Relaxed surfaces of CrGaMo2O8 (Immm)

Miller indices refer to the conventional cell with roughly a = 6.4 Å, b = 6.5 Å, c = 6.2 Å. A slab's termination, or an adsorbate's site, needn't be the most stable one. Unless it was free, the lattice is the bulk crystal's, which may come from another functional.

A (010) slab with OH added as an adsorbate (3 Cr, 3 Ga, 1 H, 6 Mo and 25 O atoms, net moment 14 μB), relaxed in r2SCAN+U with the first 12 atoms held:
38
Lattice="6.1657 0 0 0 6.3656 0 0 0 23.616" pbc="T T F"
O 3.089 6.364 6.012
O 5.975 0 6.091
Mo 4.493 6.363 7.066
O 1.492 1.964 7.164
O 4.603 1.961 7.195
O 1.492 4.398 7.166
O 4.604 4.402 7.197
Cr 3.029 3.18 7.398
Ga 6.137 3.18 7.406
Mo 1.426 6.364 7.41
O 3.166 0 8.601
O 6.087 0 8.605
O 3.06 3.181 9.286
O 6.15 3.181 9.298
Ga 3.089 0.001 10.534
O 1.538 1.279 10.544
O 1.539 5.086 10.543
O 4.639 1.286 10.589
Mo 1.528 3.182 10.579
Mo 4.579 3.183 10.566
O 4.638 5.078 10.589
Cr 6.163 6.365 10.551
O 3.069 3.18 11.846
O 6.146 3.183 11.816
O 3.081 0.002 12.525
O 0.007 6.363 12.552
Mo 4.607 0.013 13.673
Ga 0.004 3.196 13.675
O 1.471 1.926 13.874
O 4.689 1.897 13.901
Cr 3.066 3.194 13.94
O 1.475 4.456 13.854
O 4.684 4.462 13.931
Mo 1.488 0.007 14.117
O 2.983 6.354 15.047
O 0.067 6.363 15.131
O 2.956 3.149 15.767
H 3.585 3.72 16.219

A (010) slab with O added as an adsorbate (3 Cr, 3 Ga, 6 Mo and 25 O atoms, net moment 13 μB), relaxed in r2SCAN+U with the first 12 atoms held:
37
Lattice="6.1657 0 0 0 6.3656 0 0 0 23.616" pbc="T T F"
O 3.089 6.364 6.012
O 5.975 0 6.091
Mo 4.493 6.363 7.066
O 1.492 1.964 7.164
O 4.603 1.961 7.195
O 1.492 4.398 7.166
O 4.604 4.402 7.197
Cr 3.029 3.18 7.398
Ga 6.137 3.18 7.406
Mo 1.426 6.364 7.41
O 3.166 0 8.601
O 6.087 0 8.605
O 3.061 3.18 9.287
O 6.146 3.182 9.299
Ga 3.095 0 10.533
O 1.541 1.286 10.53
O 1.542 5.087 10.534
Cr 0.007 6.364 10.548
O 4.649 1.284 10.597
Mo 1.53 3.184 10.578
Mo 4.568 3.181 10.571
O 4.65 5.073 10.596
O 6.149 3.186 11.813
O 3.063 3.183 11.858
O 3.05 0.006 12.502
O 0.049 6.353 12.551
Mo 4.558 0.037 13.695
Ga 6.146 3.227 13.652
O 4.703 1.898 13.904
O 1.469 1.958 13.873
O 1.495 4.428 13.894
O 4.642 4.443 13.891
Mo 1.436 0.039 14.053
Cr 3.029 3.248 14.103
O 2.967 0.006 14.982
O 0.06 6.343 15.123
O 3.102 3.091 15.667

A (010) slab with O added as an adsorbate (3 Cr, 3 Ga, 6 Mo and 25 O atoms, net moment 13 μB), relaxed in r2SCAN+U with the first 12 atoms held:
37
Lattice="6.1657 0 0 0 6.3656 0 0 0 23.616" pbc="T T F"
O 3.089 6.364 6.012
O 5.975 0 6.091
Mo 4.493 6.363 7.066
O 1.492 1.964 7.164
O 4.603 1.961 7.195
O 1.492 4.398 7.166
O 4.604 4.402 7.197
Cr 3.029 3.18 7.398
Ga 6.137 3.18 7.406
Mo 1.426 6.364 7.41
O 3.166 0 8.601
O 6.087 0 8.605
O 3.059 3.183 9.288
O 6.141 3.181 9.298
Cr 0.006 0.001 10.546
Ga 3.092 0.003 10.53
O 1.538 1.284 10.524
O 1.539 5.083 10.524
O 4.648 1.287 10.597
Mo 1.52 3.183 10.576
Mo 4.562 3.184 10.573
O 4.651 5.077 10.597
O 6.148 3.183 11.809
O 3.059 3.182 11.863
O 3.021 6.364 12.488
O 0.06 0.002 12.552
Ga 6.095 3.18 13.65
Mo 4.502 6.364 13.693
O 4.665 1.887 13.859
O 1.443 1.958 13.9
O 1.444 4.408 13.9
O 4.674 4.483 13.863
Mo 1.365 6.363 14.049
Cr 2.934 3.178 14.082
O 2.931 0.001 14.949
O 0.022 0.003 15.149
O 3.225 3.186 15.629

A (010) slab with O added as an adsorbate (3 Cr, 3 Ga, 6 Mo and 25 O atoms, net moment 13 μB), relaxed in r2SCAN+U with the first 12 atoms held:
37
Lattice="6.1657 0 0 0 6.3656 0 0 0 23.616" pbc="T T F"
O 3.089 6.364 6.012
O 5.975 0 6.091
Mo 4.493 6.363 7.066
O 1.492 1.964 7.164
O 4.603 1.961 7.195
O 1.492 4.398 7.166
O 4.604 4.402 7.197
Cr 3.029 3.18 7.398
Ga 6.137 3.18 7.406
Mo 1.426 6.364 7.41
O 3.166 0 8.601
O 6.087 0 8.605
O 3.084 3.181 9.288
O 6.152 3.182 9.302
Ga 3.082 0 10.539
Cr 6.163 0 10.544
O 1.532 1.284 10.522
O 1.532 5.081 10.521
O 4.631 1.283 10.608
Mo 1.566 3.183 10.585
Mo 4.605 3.182 10.572
O 4.631 5.081 10.607
O 0.009 3.182 11.823
O 3.079 3.182 11.855
O 0.063 0.001 12.513
O 3.009 0 12.52
Ga 0.035 3.185 13.666
Mo 4.706 6.364 13.683
O 1.568 1.963 13.892
O 4.665 1.954 13.908
O 1.569 4.4 13.889
O 4.666 4.417 13.911
Mo 1.661 0.003 14.028
Cr 3.121 3.183 14.118
O 0.159 6.364 14.984
O 3.057 6.364 15.088
O 3.093 3.182 15.683

A (010) slab (3 Cr, 3 Ga, 6 Mo and 24 O atoms, net moment 15 μB), relaxed in r2SCAN+U with the first 12 atoms held:
36
Lattice="6.1657 0 0 0 6.3656 0 0 0 23.616" pbc="T T F"
O 3.089 6.364 6.012
O 5.975 0 6.091
Mo 4.493 6.363 7.066
O 1.492 1.964 7.164
O 4.603 1.961 7.195
O 1.492 4.398 7.166
O 4.604 4.402 7.197
Cr 3.029 3.18 7.398
Ga 6.137 3.18 7.406
Mo 1.426 6.364 7.41
O 3.166 0 8.601
O 6.087 0 8.605
O 3.061 3.181 9.288
O 6.139 3.181 9.291
Ga 3.093 0.001 10.548
O 1.539 1.29 10.514
O 1.539 5.074 10.513
Cr 0.009 0 10.563
O 4.653 1.293 10.595
Mo 1.499 3.182 10.563
Mo 4.583 3.183 10.555
O 4.653 5.07 10.594
O 3.053 3.182 11.848
O 6.149 3.182 11.811
O 0.084 6.364 12.543
O 3.025 6.365 12.48
Ga 6.11 3.18 13.684
Mo 4.512 6.364 13.722
Cr 3.042 3.182 13.754
O 1.459 1.961 13.926
O 4.603 1.962 13.934
O 1.459 4.402 13.926
O 4.604 4.401 13.935
Mo 1.363 6.364 14.06
O 2.895 6.364 14.983
O 0.004 6.364 15.164

A (010) slab with O2H added as an adsorbate (3 Cr, 3 Ga, 1 H, 6 Mo and 26 O atoms, net moment 14 μB), relaxed in r2SCAN+U with the first 12 atoms held:
39
Lattice="6.1657 0 0 0 6.3656 0 0 0 23.616" pbc="T T F"
O 3.089 6.364 6.012
O 5.975 0 6.091
Mo 4.493 6.363 7.066
O 1.492 1.964 7.164
O 4.603 1.961 7.195
O 1.492 4.398 7.166
O 4.604 4.402 7.197
Cr 3.029 3.18 7.398
Ga 6.137 3.18 7.406
Mo 1.426 6.364 7.41
O 3.166 0 8.601
O 6.087 0 8.605
O 3.069 3.188 9.288
O 6.145 3.185 9.3
Ga 3.088 0.008 10.532
O 1.54 1.289 10.527
O 1.538 5.094 10.541
Cr 0.004 0.008 10.551
O 4.639 1.287 10.596
Mo 1.532 3.191 10.581
Mo 4.587 3.188 10.569
O 4.642 5.08 10.603
O 3.061 3.181 11.846
O 6.161 3.183 11.827
O 3.058 0.009 12.52
O 0.037 0.011 12.553
Mo 4.603 0.016 13.656
Ga 0.001 3.194 13.699
O 4.679 4.482 13.838
O 1.477 1.933 13.919
O 4.676 1.907 13.855
Cr 3.091 3.191 13.919
O 1.489 4.438 13.914
Mo 1.485 0.008 14.112
O 2.996 6.362 15.034
O 0.052 6.348 15.118
O 3.11 3.165 15.777
O 4.449 3.237 16.296
H 4.44 4.116 16.699

A (010) slab with O2H added as an adsorbate (3 Cr, 3 Ga, 1 H, 6 Mo and 26 O atoms, net moment 14 μB), relaxed in r2SCAN+U with the first 12 atoms held:
39
Lattice="6.1657 0 0 0 6.3656 0 0 0 23.616" pbc="T T F"
O 3.089 6.364 6.012
O 5.975 0 6.091
Mo 4.493 6.363 7.066
O 1.492 1.964 7.164
O 4.603 1.961 7.195
O 1.492 4.398 7.166
O 4.604 4.402 7.197
Cr 3.029 3.18 7.398
Ga 6.137 3.18 7.406
Mo 1.426 6.364 7.41
O 3.166 0 8.601
O 6.087 0 8.605
O 3.045 3.179 9.297
O 6.16 3.175 9.307
Ga 3.09 6.359 10.52
Cr 6.152 6.363 10.542
O 1.543 1.282 10.56
O 4.637 1.28 10.573
Mo 1.507 3.181 10.606
Mo 4.577 3.178 10.573
O 1.537 5.086 10.554
O 4.643 5.071 10.563
O 3.094 3.187 11.851
O 6.116 3.184 11.856
O 3.122 6.348 12.506
O 6.13 6.355 12.525
O 1.514 1.861 13.642
O 1.495 4.476 13.678
Mo 4.623 6.36 13.674
Ga 6.163 3.182 13.779
Cr 2.987 3.171 13.881
O 4.646 1.9 13.979
O 4.65 4.466 14.003
Mo 1.533 6.354 14.045
O 0.12 0.024 15.087
O 2.962 0 15.057
O 2.404 3.158 15.713
O 0.935 3.18 15.794
H 0.758 2.342 16.253

A (010) slab with O2H added as an adsorbate (3 Cr, 3 Ga, 1 H, 6 Mo and 26 O atoms, net moment 14 μB), relaxed in r2SCAN+U with the first 12 atoms held:
39
Lattice="6.1657 0 0 0 6.3656 0 0 0 23.616" pbc="T T F"
O 3.089 6.364 6.012
O 5.975 0 6.091
Mo 4.493 6.363 7.066
O 1.492 1.964 7.164
O 4.603 1.961 7.195
O 1.492 4.398 7.166
O 4.604 4.402 7.197
Cr 3.029 3.18 7.398
Ga 6.137 3.18 7.406
Mo 1.426 6.364 7.41
O 3.166 0 8.601
O 6.087 0 8.605
O 3.041 3.18 9.295
O 6.158 3.181 9.306
Ga 3.09 6.362 10.52
Cr 6.152 6.363 10.541
O 1.539 1.279 10.557
O 4.639 1.286 10.568
Mo 1.503 3.179 10.601
Mo 4.574 3.18 10.574
O 1.539 5.083 10.554
O 4.64 5.076 10.564
O 3.091 3.185 11.852
O 6.114 3.182 11.851
O 3.117 6.36 12.501
O 6.124 6.361 12.526
O 1.5 1.871 13.664
O 1.49 4.482 13.678
Mo 4.611 6.359 13.671
Ga 6.158 3.178 13.773
Cr 2.985 3.173 13.881
O 4.641 1.901 13.986
O 4.644 4.466 13.986
Mo 1.511 6.357 14.051
O 2.953 0.005 15.046
O 0.106 0.026 15.1
O 2.443 3.175 15.72
O 0.977 3.214 15.818
H 0.812 2.403 16.323

A (010) slab (3 Cr, 3 Ga, 6 Mo and 24 O atoms, net moment 15 μB), relaxed in r2SCAN+U with the first 12 atoms held:
36
Lattice="6.1657 0 0 0 6.3656 0 0 0 23.616" pbc="T T F"
O 3.089 6.364 6.012
O 5.975 0 6.091
Mo 4.493 6.363 7.066
O 1.492 1.964 7.164
O 4.603 1.961 7.195
O 1.492 4.398 7.166
O 4.604 4.402 7.197
Cr 3.029 3.18 7.398
Ga 6.137 3.18 7.406
Mo 1.426 6.364 7.41
O 3.166 0 8.601
O 6.087 0 8.605
O 3.082 3.181 9.288
O 6.152 3.182 9.295
O 1.531 1.29 10.517
O 1.532 5.075 10.517
Ga 3.081 0 10.561
Cr 6.163 -0.001 10.561
O 4.63 1.29 10.605
Mo 1.538 3.182 10.567
Mo 4.624 3.182 10.553
O 4.63 5.074 10.605
O 0.009 3.182 11.826
O 3.08 3.182 11.833
O 0.074 0 12.517
O 2.997 0 12.522
Mo 4.737 0.001 13.713
Ga 0.027 3.184 13.715
Cr 3.134 3.184 13.723
O 1.559 1.962 13.924
O 1.56 4.404 13.923
O 4.671 1.966 13.958
O 4.671 4.4 13.957
Mo 1.67 0.001 14.056
O 0.188 6.363 15.033
O 3.073 0 15.111
